Relaxed point defects in ScS2 (P-1)

Each is one defect in a periodic cell, named by the atoms that it adds and removes. Nearby atoms may have rearranged, and its site needn't be the most stable one. Unless it was free, the lattice is the bulk crystal's, which may come from another functional.

One Sc vacancy (S32Sc15, charge -3), loosely relaxed in r2SCAN:
47
Lattice="-2.1714 7.5374 -6.0877 -1.4053 7.7736 6.3249 9.2032 2.5866 -6.0485" pbc="T T T"
Sc 5.511 10.177 -10.182
S 3.485 10.111 -8.542
Sc 7.061 7.639 -7.991
Sc 3.189 7.532 -7.927
S 1.307 6.709 -6.311
S 5.116 6.717 -6.215
S 1.344 11.811 -6.209
S 5.097 11.804 -6.128
S 5.245 16.803 -5.956
S 2.102 8.571 -5.85
S 5.882 8.614 -5.768
S 5.956 13.673 -5.723
Sc 3.784 7.734 -4.02
Sc 7.684 7.775 -4.006
Sc 0.15 12.731 -3.958
Sc 3.946 12.813 -3.971
S -0.183 5.044 -3.581
S 3.625 5.134 -3.556
S 7.447 5.206 -3.479
S -0.081 10.247 -3.513
S 3.799 10.27 -3.352
S 7.553 10.331 -3.368
S 3.757 15.383 -3.339
S 1.878 2.508 -2.453
S -1.931 7.572 -2.454
S 5.735 7.685 -2.356
S 2.003 7.62 -2.295
S -1.834 12.702 -2.315
S 2.023 12.741 -2.27
S 5.78 12.841 -2.278
Sc 1.63 5.13 -1.922
Sc -1.99 10.052 -1.887
Sc 5.471 5.139 -1.811
Sc 1.739 10.106 -1.818
Sc 5.737 10.295 -1.553
S -0.015 0.953 -0.155
S -0.351 4.159 -0.142
S -0.238 9.263 -0.044
S 3.561 9.363 -0.009
S 0.473 6.027 0.341
S 4.304 6.153 0.388
S 0.535 11.166 0.397
S 4.346 11.249 0.498
Sc -1.417 10.364 2.173
Sc 2.404 10.353 2.164
S 2.132 7.793 2.679
Sc 0.219 7.704 4.421

One Sc vacancy (S32Sc15, charge -2, atomic moments summing to 0.7 μB), loosely relaxed in r2SCAN:
47
Lattice="-2.1714 7.5374 -6.0877 -1.4053 7.7736 6.3249 9.2032 2.5866 -6.0485" pbc="T T T"
Sc 5.483 10.176 -10.189
S 3.47 10.094 -8.502
S 7.258 10.158 -8.5
Sc 7.085 7.656 -8.003
Sc 3.228 7.513 -7.935
S 1.276 6.709 -6.309
S 5.113 6.71 -6.213
S 1.342 11.805 -6.191
S 5.112 11.811 -6.128
S 5.246 16.806 -5.949
S 2.04 8.534 -5.791
S 5.873 8.61 -5.772
S 5.956 13.689 -5.724
Sc 3.86 7.74 -4.014
Sc 7.69 7.769 -4.013
Sc 0.144 12.733 -3.957
Sc 3.95 12.825 -3.978
S -0.148 5.065 -3.6
S 3.634 5.136 -3.551
S 7.438 5.201 -3.485
S -0.086 10.245 -3.499
S 3.796 10.279 -3.359
S 7.536 10.327 -3.384
S 3.764 15.386 -3.332
S 1.869 2.504 -2.466
S 2 7.626 -2.337
S 5.751 7.687 -2.332
S -1.841 12.706 -2.316
S 2.025 12.741 -2.269
S 5.798 12.862 -2.293
Sc 1.648 5.119 -1.904
Sc -2.003 10.067 -1.872
Sc 5.477 5.132 -1.8
Sc 1.736 10.133 -1.817
Sc 5.737 10.289 -1.554
S -0.036 0.96 -0.17
S -0.344 4.17 -0.153
S -0.232 9.264 -0.043
S 3.574 9.335 0.001
S 0.473 6.043 0.332
S 4.295 6.156 0.378
S 0.551 11.165 0.393
S 4.327 11.239 0.477
Sc -1.409 10.344 2.146
Sc 2.402 10.343 2.169
S 2.138 7.784 2.712
Sc 0.175 7.708 4.402

One S vacancy (S31Sc16, charge +2), relaxed in r2SCAN:
47
Lattice="-2.1714 7.5374 -6.0877 -1.4053 7.7736 6.3249 9.2032 2.5866 -6.0485" pbc="T T T"
Sc 5.377 10.191 -10.205
S 3.477 10.104 -8.499
Sc 3.277 7.512 -7.957
Sc 7.097 7.575 -7.902
S 1.305 6.561 -6.315
S 5.053 6.665 -6.18
S 1.26 11.74 -6.064
S 5.112 11.818 -6.119
S 1.957 8.52 -5.868
S 5.342 16.963 -5.927
S 5.833 8.588 -5.827
S 5.892 13.726 -5.644
Sc -0.002 7.396 -4.242
Sc 3.851 7.759 -4.058
Sc 0.104 13.08 -4.116
Sc 7.681 7.746 -4.04
Sc 3.921 12.845 -3.905
S -0.178 5.016 -3.548
S 3.578 5.188 -3.504
S 7.366 5.185 -3.536
S 3.774 10.272 -3.364
S 3.82 15.385 -3.281
S 1.828 2.52 -2.456
S -1.876 7.664 -2.52
S 1.776 7.765 -2.503
S -1.7 12.479 -2.471
S 1.879 12.678 -2.377
S 5.746 7.683 -2.343
S 5.837 12.798 -2.245
Sc 1.677 5.079 -1.807
Sc 5.446 5.117 -1.825
Sc -2.322 10.086 -1.73
Sc 5.678 10.225 -1.704
Sc 2.044 10.183 -1.495
S -0.209 9.423 -0.298
S -0.266 4.157 -0.086
S 0.452 1.021 0.17
S 0.349 6.15 0.204
S 3.704 9.221 0.161
S 4.268 6.119 0.317
S 4.292 11.236 0.333
S 0.567 11.221 0.461
Sc -1.414 10.256 2.123
Sc 2.378 10.419 2.223
S -1.583 7.707 2.666
S 2.147 7.875 2.719
Sc 0.237 7.729 4.417

One S vacancy (S31Sc16, charge +4), relaxed in r2SCAN:
47
Lattice="-2.1714 7.5374 -6.0877 -1.4053 7.7736 6.3249 9.2032 2.5866 -6.0485" pbc="T T T"
Sc 5.367 10.189 -10.201
S 3.469 10.094 -8.462
Sc 3.297 7.499 -7.999
Sc 7.077 7.574 -7.916
S 1.335 6.573 -6.344
S 5.062 6.643 -6.224
S 1.283 11.755 -6.081
S 5.108 11.799 -6.116
S 5.343 16.984 -5.945
S 1.933 8.471 -5.762
S 5.794 8.561 -5.79
S 5.866 13.693 -5.627
Sc -0.046 7.414 -4.225
Sc 0.08 13.069 -4.13
Sc 3.951 7.745 -4.024
Sc 7.709 7.735 -4.04
Sc 3.885 12.833 -3.887
S -0.185 5.03 -3.585
S 3.593 5.19 -3.518
S 7.349 5.181 -3.538
S 3.796 10.263 -3.39
S 3.818 15.38 -3.307
S -1.897 7.653 -2.5
S 1.776 7.792 -2.528
S -1.701 12.481 -2.45
S 1.845 2.525 -2.447
S 1.847 12.653 -2.354
S 5.79 7.687 -2.302
S 5.832 12.807 -2.229
Sc 1.676 5.081 -1.843
Sc 5.435 5.121 -1.807
Sc -2.338 10.088 -1.754
Sc 5.674 10.232 -1.697
Sc 2.078 10.196 -1.499
S -0.17 9.472 -0.332
S -0.233 4.184 -0.128
S 3.727 9.207 0.149
S 0.457 1.033 0.163
S 0.359 6.178 0.19
S 4.266 6.13 0.341
S 4.263 11.241 0.337
S 0.519 11.236 0.52
Sc -1.418 10.261 2.166
Sc 2.435 10.412 2.221
S -1.599 7.71 2.632
S 2.138 7.872 2.715
Sc 0.193 7.723 4.379

One S vacancy (S31Sc16, charge -2), relaxed in r2SCAN:
47
Lattice="-2.1714 7.5374 -6.0877 -1.4053 7.7736 6.3249 9.2032 2.5866 -6.0485" pbc="T T T"
Sc 5.421 10.187 -10.161
S 3.475 10.127 -8.501
Sc 7.082 7.432 -7.942
Sc 3.344 7.552 -7.929
S 1.291 6.65 -6.228
S 5.013 6.603 -6.145
S 1.427 11.78 -6.056
S 5.164 11.817 -6.148
S 5.784 8.537 -5.869
S 2.048 8.565 -5.817
S 5.952 13.722 -5.746
Sc 7.936 7.768 -4.337
Sc -0.024 7.609 -4.164
Sc 3.843 12.768 -4.051
Sc 3.856 7.669 -4.007
Sc 0.105 12.87 -4.026
S -0.202 5.05 -3.56
S -0.159 10.179 -3.557
S 7.465 5.177 -3.522
S 3.533 5.126 -3.369
S 3.748 10.207 -3.362
S 3.797 15.381 -3.386
S 1.762 2.456 -2.4
S -1.909 7.55 -2.424
S 1.806 7.607 -2.436
S 5.844 7.699 -2.417
S 5.721 12.713 -2.426
S -1.829 12.682 -2.336
S 1.994 12.727 -2.302
Sc -2.075 10.102 -1.851
Sc 5.503 5.155 -1.821
Sc 1.709 10.149 -1.793
Sc 5.697 10.211 -1.672
Sc 1.407 4.987 -1.548
S -0.609 3.776 -0.296
S -0.195 9.355 -0.054
S 3.493 9.322 0.048
S 7.75 10.248 0.235
S 4.321 6.197 0.28
S 4.341 11.204 0.427
S 0.538 11.263 0.437
S 0.741 6.351 0.459
Sc -1.438 10.287 2.105
Sc 2.336 10.381 2.236
S -1.636 7.71 2.602
S 2.246 7.85 2.848
Sc 0.201 7.661 4.348

One S vacancy (S31Sc16, charge +3, atomic moments summing to 0.7 μB), relaxed in r2SCAN:
47
Lattice="-2.1714 7.5374 -6.0877 -1.4053 7.7736 6.3249 9.2032 2.5866 -6.0485" pbc="T T T"
Sc 5.375 10.188 -10.205
S 3.478 10.1 -8.478
Sc 3.292 7.502 -7.976
Sc 7.091 7.578 -7.904
S 1.316 6.562 -6.329
S 5.056 6.653 -6.192
S 1.271 11.747 -6.078
S 5.114 11.814 -6.118
S 5.347 16.97 -5.943
S 1.944 8.494 -5.839
S 5.811 8.577 -5.812
S 5.884 13.717 -5.641
Sc -0.02 7.408 -4.23
Sc 0.093 13.072 -4.122
Sc 3.895 7.749 -4.034
Sc 7.696 7.739 -4.041
Sc 3.906 12.838 -3.898
S -0.185 5.026 -3.564
S 3.582 5.183 -3.511
S 7.356 5.183 -3.534
S 3.785 10.266 -3.376
S 3.822 15.383 -3.291
S 1.837 2.524 -2.456
S -1.885 7.662 -2.51
S 1.783 7.77 -2.514
S -1.702 12.485 -2.456
S 1.865 12.665 -2.364
S 5.768 7.684 -2.324
S 5.83 12.804 -2.234
Sc 1.668 5.091 -1.82
Sc 5.439 5.12 -1.815
Sc -2.332 10.089 -1.744
Sc 5.679 10.229 -1.705
Sc 2.065 10.186 -1.501
S -0.188 9.451 -0.31
S -0.253 4.168 -0.104
S 0.455 1.024 0.166
S 0.35 6.163 0.205
S 3.711 9.21 0.157
S 4.268 6.124 0.329
S 4.277 11.235 0.334
S 0.54 11.23 0.493
Sc -1.43 10.265 2.15
Sc 2.42 10.414 2.225
S -1.594 7.711 2.641
S 2.144 7.871 2.72
Sc 0.207 7.722 4.388

One interstitial Sc atom (S32Sc17, charge +3), loosely relaxed in r2SCAN:
49
Lattice="-2.1714 7.5374 -6.0877 -1.4053 7.7736 6.3249 9.2032 2.5866 -6.0485" pbc="T T T"
Sc 5.486 10.132 -10.153
S 3.48 10.11 -8.53
Sc 3.271 7.621 -8.044
Sc 7.091 7.62 -7.975
S 5.174 6.806 -6.355
S 1.458 6.539 -6.19
S 1.367 11.797 -6.214
S 5.193 11.733 -6.116
S 5.263 16.815 -6.043
S -1.794 8.363 -5.84
S 2.087 8.515 -5.845
S 5.843 8.651 -5.659
S 5.925 13.656 -5.682
Sc 0.05 7.587 -4.123
Sc 0.088 12.738 -4.067
Sc 3.92 7.808 -4.004
Sc 3.999 12.823 -4.012
Sc 7.705 7.72 -3.945
S -0.185 10.168 -3.657
S 3.673 5.088 -3.564
S -0.18 5.076 -3.54
S 7.458 5.177 -3.462
S 3.805 10.263 -3.42
S 3.794 15.373 -3.38
S -1.874 7.554 -2.399
S 1.942 7.559 -2.398
S 5.721 7.672 -2.259
S -1.772 12.63 -2.304
S 1.65 2.463 -2.211
S 1.98 12.673 -2.234
S 5.764 12.816 -2.208
Sc 1.696 10.009 -2.083
Sc 1.604 5.029 -1.763
Sc -2.048 10.084 -1.816
Sc 5.78 10.222 -1.798
Sc 5.578 5.109 -1.734
S -0.034 9.361 -0.191
S -0.346 4.203 -0.096
S 3.103 9.909 0.185
S 0.452 6.101 0.337
S 4.649 11.285 0.311
Sc 2.357 12.472 0.262
S 4.296 6.14 0.439
S 0.206 11.219 0.707
Sc -1.538 10.283 2.268
S -1.536 7.718 2.629
Sc 2.112 10.219 2.572
S 2.128 7.733 2.752
Sc 0.224 7.581 4.475

One interstitial Sc atom (S32Sc17, charge +2, atomic moments summing to 0.7 μB), relaxed in r2SCAN:
49
Lattice="-2.1714 7.5374 -6.0877 -1.4053 7.7736 6.3249 9.2032 2.5866 -6.0485" pbc="T T T"
Sc 5.489 10.119 -10.13
S 3.484 10.096 -8.513
Sc 3.272 7.575 -8.02
Sc 7.016 7.646 -7.801
S 5.005 6.728 -6.316
S 1.427 6.502 -6.166
S 1.376 11.804 -6.22
S 5.202 11.8 -6.126
S 5.271 16.801 -6.037
S 1.997 8.51 -5.903
S -1.815 8.359 -5.83
S 6.071 8.864 -5.63
S 5.922 13.715 -5.648
Sc 4.015 7.849 -4.177
Sc 0.046 7.568 -4.118
Sc 0.063 12.723 -4.089
Sc 7.69 7.755 -3.973
Sc 4.003 12.835 -3.996
S -0.196 10.149 -3.667
S 3.673 5.057 -3.591
S -0.24 5.079 -3.466
S 7.445 5.176 -3.48
S 3.825 10.276 -3.453
S 3.804 15.367 -3.33
S 2.003 7.549 -2.489
S -1.873 7.57 -2.397
S 5.706 7.676 -2.301
S -1.776 12.633 -2.319
S 1.93 12.625 -2.28
S 1.664 2.475 -2.196
S 5.739 12.821 -2.161
Sc 1.707 9.979 -2.121
Sc 1.617 5.04 -1.789
Sc 5.559 5.109 -1.77
Sc -2.066 10.101 -1.821
Sc 5.79 10.219 -1.803
S -0.062 9.37 -0.228
S -0.286 4.2 -0.051
S 3.095 9.834 0.172
Sc 2.385 12.418 0.215
S 0.478 6.128 0.3
S 4.646 11.211 0.319
S 4.307 6.146 0.432
S 0.208 11.184 0.744
Sc -1.563 10.307 2.311
Sc 2.118 10.208 2.572
S -1.487 7.756 2.688
S 2.127 7.722 2.765
Sc 0.257 7.588 4.515

One interstitial S atom (S33Sc16, charge +2), relaxed in r2SCAN:
49
Lattice="-2.1714 7.5374 -6.0877 -1.4053 7.7736 6.3249 9.2032 2.5866 -6.0485" pbc="T T T"
Sc 5.559 10.13 -10.145
S 3.559 10.068 -8.449
Sc 3.289 7.462 -7.916
Sc 7.059 7.572 -7.882
S 1.201 6.679 -6.271
S 1.376 11.755 -6.251
S 5.132 6.716 -6.146
S 5.228 11.801 -6.113
S 5.323 16.89 -6.051
S 2.012 8.566 -5.856
S 5.873 8.651 -5.789
S 5.879 13.754 -5.695
Sc 0.053 7.661 -4.083
Sc 3.908 7.871 -4.107
Sc 7.657 7.751 -4.015
Sc 0.134 12.707 -4.045
Sc 3.962 12.863 -3.957
S 3.49 5.272 -3.613
S -0.235 5.11 -3.493
S 7.444 5.164 -3.481
S -0.104 10.177 -3.51
S 3.791 10.301 -3.491
S 7.546 10.329 -3.422
S 3.803 15.374 -3.298
S 1.899 2.512 -2.582
S -1.838 7.582 -2.352
S 1.967 7.603 -2.354
S 5.705 7.634 -2.363
S -1.839 12.673 -2.387
S 1.991 12.687 -2.273
S 5.789 12.792 -2.191
Sc 1.843 10.102 -1.934
Sc 1.571 5.005 -1.783
Sc -2.083 10.109 -1.834
Sc 5.594 5.063 -1.725
Sc 5.656 10.208 -1.707
S -0.282 4.155 -0.082
S 3.636 9.373 -0.057
S -0.076 9.608 0.03
S 0.391 0.926 0.214
S 0.486 6.079 0.316
S 4.313 6.112 0.348
S -0.108 11.675 0.308
S 4.551 11.16 0.545
S 1.883 12.091 0.873
Sc -1.51 10.339 2.193
Sc 2.593 10.047 2.256
S 2.206 7.675 2.732
Sc 0.177 7.703 4.348

One interstitial S atom (S33Sc16, charge +4), relaxed in r2SCAN:
49
Lattice="-2.1714 7.5374 -6.0877 -1.4053 7.7736 6.3249 9.2032 2.5866 -6.0485" pbc="T T T"
Sc 5.459 10.334 -10.291
S 3.316 10.314 -8.722
Sc 3.16 7.565 -7.95
Sc 6.991 7.664 -7.954
S 1.145 6.839 -6.382
S 5.023 6.729 -6.175
S 5.22 16.996 -6.042
S 1.98 8.695 -5.854
S 5.316 11.758 -5.878
S 5.8 13.812 -5.876
S 5.885 8.626 -5.811
S 1.644 11.626 -5.75
Sc -0.084 7.868 -4.277
Sc 3.958 8.033 -4.177
S -0.4 5.185 -3.961
Sc 7.74 7.758 -4.016
Sc 3.849 12.953 -3.975
Sc 0.124 12.759 -3.909
S 1.617 5.434 -3.705
S 7.483 10.296 -3.466
S 7.601 5.25 -3.423
S 3.705 10.346 -3.385
S 0.072 10.207 -3.316
S 3.685 15.611 -3.284
S 4.232 4.425 -3.049
S 1.612 2.492 -2.633
S 2.007 7.163 -2.588
S -1.868 7.605 -2.482
S 5.697 7.736 -2.412
S -1.83 12.713 -2.29
S 5.721 12.905 -2.31
S 2.013 12.898 -2.231
Sc -1.907 10.143 -1.765
Sc 5.624 10.287 -1.734
Sc 1.917 10.479 -1.597
Sc 5.953 5.389 -1.504
Sc 2.044 4.717 -1.345
S -0.298 4.213 -0.252
S 3.513 9.164 -0.032
S 0.232 1.081 0.116
S -0.089 9.296 0.068
S 4.173 11.146 0.245
S 4.216 6.169 0.275
S 0.456 11.319 0.318
S 0.556 6.041 0.359
Sc 2.102 10.092 1.93
Sc -1.67 10.182 1.98
S 2.117 7.735 2.698
Sc 0.108 7.757 4.286

One interstitial S atom (S33Sc16, charge -2), loosely relaxed in r2SCAN:
49
Lattice="-2.1714 7.5374 -6.0877 -1.4053 7.7736 6.3249 9.2032 2.5866 -6.0485" pbc="T T T"
Sc 5.345 10.171 -10.187
S 3.387 10.15 -8.572
Sc 7.113 7.626 -7.928
Sc 3.243 7.521 -7.78
S 5.177 6.807 -6.067
S 1.403 11.796 -6.088
S 5.053 11.875 -6.143
S 1.62 6.136 -6.042
S 1.854 8.732 -5.919
S 5.989 8.737 -5.851
S 5.205 16.878 -5.891
S 5.734 13.82 -5.737
Sc 0.162 7.612 -4.195
Sc 3.681 7.778 -4.161
Sc 7.688 7.836 -4.006
Sc 0.175 12.788 -3.953
Sc 3.947 12.886 -3.97
S -0.15 5.107 -3.507
S 3.643 5.181 -3.465
S 7.427 5.245 -3.472
S -0.056 10.21 -3.379
S 3.736 10.304 -3.361
S 3.765 15.401 -3.204
S -1.91 7.569 -2.619
S 1.842 2.543 -2.45
S 1.913 7.648 -2.394
S 5.647 7.742 -2.446
S -1.813 12.698 -2.32
S 2.06 12.771 -2.265
S 5.844 12.833 -2.3
Sc 1.709 5.056 -1.78
Sc 5.481 5.182 -1.797
Sc -2.086 10.177 -1.847
Sc 5.652 10.253 -1.678
Sc 1.764 10.253 -1.618
S -0.282 4.106 -0.071
S -1.292 8.823 0.125
S 3.712 9.436 0.117
S 0.443 0.878 0.166
S 0.499 6.061 0.322
S 4.222 6.237 0.368
S 0.744 8.849 0.376
S 4.452 11.375 0.401
S 0.433 11.671 0.353
Sc -1.376 10.366 2.104
Sc 2.215 10.461 2.114
S 2.27 7.76 2.886
S -1.461 7.724 2.964
Sc 0.471 7.652 4.609

One interstitial S atom (S33Sc16, charge -4), loosely relaxed in r2SCAN:
49
Lattice="-2.1714 7.5374 -6.0877 -1.4053 7.7736 6.3249 9.2032 2.5866 -6.0485" pbc="T T T"
Sc 5.356 10.258 -10.196
S 3.516 10.02 -8.444
Sc 7.127 7.617 -7.966
Sc 3.207 7.342 -7.949
S 0.871 6.705 -6.385
S 1.361 11.573 -6.058
S 3.541 5.741 -5.994
S 5.311 11.807 -5.951
S 5.522 7.198 -5.907
S 1.846 8.495 -5.902
S 6.491 9.03 -5.922
S 5.247 16.977 -5.944
S 6.038 3.761 -5.7
S 5.81 13.845 -5.739
Sc -0.109 7.643 -4.243
Sc 0.073 12.714 -4.078
Sc 3.689 7.432 -4.027
Sc 7.541 7.773 -3.995
Sc 3.944 12.803 -3.971
S -0.155 5.008 -3.594
S -0.141 10.172 -3.467
S 3.668 10.146 -3.444
S 7.523 5.23 -3.294
S 3.766 15.339 -3.286
S 3.789 5.001 -3.194
S 7.344 10.311 -3.226
S 1.827 2.493 -2.706
S 1.711 7.494 -2.523
S -1.914 7.579 -2.547
S 1.957 12.649 -2.501
S -1.867 12.71 -2.389
S 5.638 7.651 -2.306
S 5.722 12.804 -2.238
Sc 1.706 4.969 -1.813
Sc -1.951 10.125 -1.714
Sc 5.644 5.076 -1.638
Sc 1.693 10.096 -1.64
Sc 5.254 10.157 -1.415
S -0.224 4.148 -0.079
S 3.299 8.964 -0.138
S -0.318 9.324 0.018
S 0.275 1.057 0.111
S 4.209 6.021 0.285
S 0.563 6.069 0.252
S 1.027 11.719 0.352
Sc 2.623 10.319 1.911
Sc -1.566 10.233 2.049
S 2.17 7.753 2.71
Sc 0.094 7.819 4.266

One interstitial S atom (S33Sc16, charge +1, atomic moments summing to 0.7 μB), loosely relaxed in r2SCAN:
49
Lattice="-2.1714 7.5374 -6.0877 -1.4053 7.7736 6.3249 9.2032 2.5866 -6.0485" pbc="T T T"
Sc 5.553 10.144 -10.151
S 3.587 10.071 -8.435
Sc 3.28 7.506 -7.953
Sc 7.078 7.575 -7.889
S 1.182 6.695 -6.287
S 5.093 6.692 -6.157
S 1.38 11.723 -6.121
S 5.223 11.8 -6.089
S 5.337 16.929 -6.032
S 2.049 8.541 -5.814
S 5.851 8.618 -5.79
S 5.881 13.754 -5.688
Sc 0.065 7.681 -4.077
Sc 0.091 12.755 -4.063
Sc 3.905 7.737 -4.024
Sc 7.666 7.771 -4.033
Sc 3.957 12.852 -3.997
S -0.175 5.106 -3.491
S 7.461 5.181 -3.482
S 3.69 5.161 -3.402
S -0.067 10.202 -3.436
S 3.764 10.265 -3.431
S 7.526 10.336 -3.408
S 3.831 15.379 -3.304
S 1.865 2.52 -2.567
S -1.846 7.576 -2.373
S 1.944 7.626 -2.354
S -1.855 12.712 -2.402
S 1.982 12.757 -2.39
S 5.772 7.671 -2.331
S 5.76 12.799 -2.19
Sc 1.698 5.037 -1.795
Sc -2.069 10.117 -1.841
Sc 1.866 10.154 -1.782
Sc 5.58 5.101 -1.734
Sc 5.638 10.201 -1.693
S -0.263 4.174 -0.069
S 3.726 9.293 0.017
S -0.266 9.447 0.023
S 0.399 0.967 0.225
S -0.175 11.525 0.189
S 0.48 6.113 0.274
S 4.295 6.128 0.308
S 1.791 11.897 0.409
S 4.521 11.163 0.538
Sc -1.539 10.326 2.222
Sc 2.571 10.248 2.275
S 2.193 7.771 2.715
Sc 0.181 7.739 4.341

One interstitial S atom (S33Sc16, charge +5, atomic moments summing to 0.7 μB), relaxed in r2SCAN:
49
Lattice="-2.1714 7.5374 -6.0877 -1.4053 7.7736 6.3249 9.2032 2.5866 -6.0485" pbc="T T T"
Sc 5.431 10.339 -10.296
S 3.287 10.36 -8.698
Sc 3.229 7.552 -7.95
Sc 6.986 7.66 -7.946
S 1.232 6.82 -6.324
S 5.067 6.724 -6.167
S 5.217 17.009 -6.037
S 5.315 11.748 -5.881
S 5.775 13.808 -5.881
S 5.899 8.64 -5.805
S 2.002 8.669 -5.822
S 1.597 11.607 -5.716
Sc -0.142 7.903 -4.275
Sc 4.038 8.03 -4.149
S -0.476 5.189 -3.999
Sc 7.765 7.759 -4.026
Sc 3.853 12.954 -3.98
Sc 0.111 12.767 -3.888
S 1.524 5.426 -3.779
S 7.501 10.297 -3.457
S 7.615 5.257 -3.438
S 3.702 10.333 -3.386
S 0.07 10.209 -3.297
S 3.697 15.607 -3.303
S 4.218 4.466 -3.066
S 1.974 7.135 -2.681
S 1.607 2.514 -2.645
S -1.889 7.609 -2.482
S 5.732 7.752 -2.388
S -1.834 12.723 -2.268
S 5.717 12.904 -2.309
S 2.024 12.895 -2.228
Sc -1.912 10.138 -1.757
Sc 5.625 10.305 -1.73
Sc 1.926 10.481 -1.586
Sc 5.975 5.387 -1.526
Sc 2.07 4.698 -1.342
S -0.279 4.227 -0.27
S 3.502 9.149 -0.02
S 0.23 1.098 0.09
S -0.088 9.291 0.069
S 4.199 6.13 0.237
S 4.161 11.134 0.249
S 0.582 6.051 0.337
S 0.442 11.312 0.328
Sc 2.109 10.091 1.94
Sc -1.69 10.164 1.968
S 2.135 7.743 2.755
Sc 0.093 7.742 4.295

One interstitial S atom (S33Sc16, charge -3, atomic moments summing to 0.7 μB), loosely relaxed in r2SCAN:
49
Lattice="-2.1714 7.5374 -6.0877 -1.4053 7.7736 6.3249 9.2032 2.5866 -6.0485" pbc="T T T"
Sc 5.355 10.181 -10.201
S 3.499 10.012 -8.445
Sc 7.142 7.618 -7.961
Sc 3.208 7.341 -7.932
S 0.868 6.714 -6.356
S 3.545 5.734 -5.979
S 1.359 11.618 -6.048
S 5.321 11.806 -5.967
S 5.231 16.947 -5.984
S 5.519 7.179 -5.92
S 1.854 8.499 -5.876
S 6.47 9.022 -5.942
S 5.811 13.848 -5.752
Sc -0.066 7.664 -4.194
Sc 0.053 12.719 -4.073
Sc 3.691 7.437 -4.028
Sc 7.545 7.752 -4.041
Sc 3.938 12.802 -3.986
S -0.135 5.033 -3.586
S -0.128 10.179 -3.457
S 3.671 10.158 -3.455
S 7.492 5.183 -3.361
S 7.39 10.314 -3.299
S 3.773 15.332 -3.272
S 3.769 4.999 -3.18
S 1.783 2.494 -2.647
S -1.922 7.578 -2.551
S 1.951 12.66 -2.5
S 1.763 7.537 -2.437
S -1.888 12.694 -2.397
S 5.651 7.652 -2.342
S 5.739 12.797 -2.254
Sc 1.694 4.989 -1.785
Sc 5.65 5.065 -1.652
Sc -1.973 10.116 -1.735
Sc 1.695 10.153 -1.635
Sc 5.386 10.17 -1.581
S -0.21 4.138 -0.075
S 3.45 9.105 -0.059
S -0.291 9.328 0.004
S 0.24 1.024 0.142
S 0.533 6.078 0.264
S 4.239 6.054 0.285
S 1.014 11.718 0.368
S 4.511 11.375 0.552
Sc -1.554 10.26 2.025
Sc 2.485 10.316 2.049
S 2.147 7.76 2.724
Sc 0.08 7.795 4.286

Sc in place of one S atom (S31Sc17, charge +1), loosely relaxed in r2SCAN:
48
Lattice="-2.1714 7.5374 -6.0877 -1.4053 7.7736 6.3249 9.2032 2.5866 -6.0485" pbc="T T T"
Sc 5.401 10.128 -10.017
S 3.48 10.152 -8.399
Sc 6.914 7.521 -8.088
Sc 3.33 7.53 -7.888
S 1.358 6.491 -6.25
S 5.037 6.557 -6.199
S 5.167 11.873 -6.233
S 1.45 11.83 -6.085
S -2.027 7.392 -5.925
S 5.679 8.539 -5.922
S 1.954 8.462 -5.824
S 6.013 13.719 -5.684
Sc 7.87 7.887 -4.238
Sc 0.061 7.384 -4.101
Sc 3.848 7.622 -4.103
Sc 3.812 12.745 -4.102
Sc 0.146 12.999 -4.045
S 7.642 5.14 -3.714
S -0.19 10.113 -3.686
S -0.197 4.964 -3.532
S 3.658 10.181 -3.517
S 3.698 15.383 -3.472
S 3.517 5.08 -3.411
S 5.841 7.656 -2.479
S -1.866 7.511 -2.361
S 1.876 7.603 -2.413
S -1.793 12.647 -2.351
S 5.648 12.695 -2.414
S 1.978 12.693 -2.311
S 1.63 2.425 -2.019
Sc 5.457 5.167 -1.83
Sc -2.086 10.094 -1.82
Sc 1.699 10.151 -1.816
Sc 5.477 10.181 -1.847
Sc 1.48 5.114 -1.568
S -0.774 4.056 -0.351
S -0.192 9.34 -0.155
S 3.541 9.315 -0.1
S 4.319 6.255 0.26
Sc 0.543 2.278 0.366
S 0.743 6.38 0.474
S 4.397 11.139 0.514
S 0.54 11.157 0.6
Sc -1.454 10.232 2.172
Sc 2.49 10.408 2.205
S -1.616 7.712 2.699
S 2.233 7.935 2.846
Sc 0.301 7.564 4.392

Sc in place of one S atom (S31Sc17, charge +3), relaxed in r2SCAN:
48
Lattice="-2.1714 7.5374 -6.0877 -1.4053 7.7736 6.3249 9.2032 2.5866 -6.0485" pbc="T T T"
Sc 5.384 10.181 -10.056
S 3.438 10.069 -8.467
Sc 3.233 7.509 -8.007
Sc 6.963 7.559 -7.978
S 1.329 6.512 -6.284
S 5.028 6.712 -6.245
S 5.128 11.83 -6.116
S -1.898 7.844 -5.934
S 1.781 8.524 -5.884
S 5.826 8.602 -5.773
S 5.9 13.739 -5.668
Sc -0.028 7.401 -4.109
Sc 3.83 7.722 -4.096
Sc 7.586 7.756 -3.957
Sc 3.922 12.829 -3.965
Sc 0.133 12.851 -3.873
S 3.656 5.132 -3.611
S -0.218 4.969 -3.54
S 7.424 5.164 -3.493
S -0.188 10.191 -3.544
S 3.63 10.26 -3.48
S 3.769 15.394 -3.442
S 7.516 10.259 -3.322
S 1.785 2.46 -2.408
S -1.912 7.526 -2.368
S 1.861 7.641 -2.445
S 5.653 7.681 -2.301
S -1.878 12.619 -2.284
S 2 12.722 -2.229
S 5.753 12.763 -2.246
Sc 1.747 5.166 -1.977
Sc 5.475 5.103 -1.836
Sc 5.437 10.232 -1.792
Sc -2.148 10.062 -1.744
Sc 1.725 10.168 -1.727
S 3.55 4.148 -0.27
S -0.464 4.088 -0.094
S -0.251 9.243 -0.091
S 3.552 9.272 -0.043
Sc 1.52 2.461 0.099
S 0.529 5.902 0.284
S 4.124 6.039 0.413
S 0.511 11.121 0.475
S 4.399 11.129 0.475
Sc -1.524 10.21 2.099
Sc 2.421 10.365 2.144
S 2.132 7.8 2.673
Sc 0.262 7.515 4.333
